Relaxed surfaces of Pt7Zr2Au (Amm2)

Miller indices refer to the conventional cell with roughly a = 4.0 Å, b = 4.0 Å, c = 60.0 Å. A slab's termination, or an adsorbate's site, needn't be the most stable one. Unless it was free, the lattice is the bulk crystal's, which may come from another functional.

A (001) slab (3 Au, 21 Pt and 6 Zr atoms), relaxed in PBEsol with the first 18 atoms held:
30
Lattice="3.99 0 0 0 4.0037 0 0 0 43.0095" pbc="T T F"
Pt 1.995 0 13.514
Pt 0 2.002 13.514
Zr 0 0 15.474
Pt 1.995 2.002 15.505
Pt 1.995 0 17.496
Pt 0 2.002 17.496
Zr 0 0 19.482
Pt 1.995 2.002 19.489
Pt 1.995 0 21.484
Pt 0 2.002 21.483
Zr 0 0 23.489
Pt 1.995 2.002 23.479
Pt 1.995 0 25.473
Pt 0 2.002 25.472
Zr 0 0 27.497
Pt 1.995 2.002 27.466
Pt 1.995 0 29.457
Pt 0 2.002 29.453
Au 0 0 7.462
Pt 1.995 2.002 7.682
Pt 1.995 0 9.568
Pt 0 2.002 9.569
Zr 0 0 11.443
Pt 1.995 2.002 11.525
Zr 0 0 31.533
Pt 1.995 2.002 31.457
Pt 1.995 0 33.402
Pt 0 2.002 33.401
Au 1.995 2.002 35.387
Au 0 0 35.511
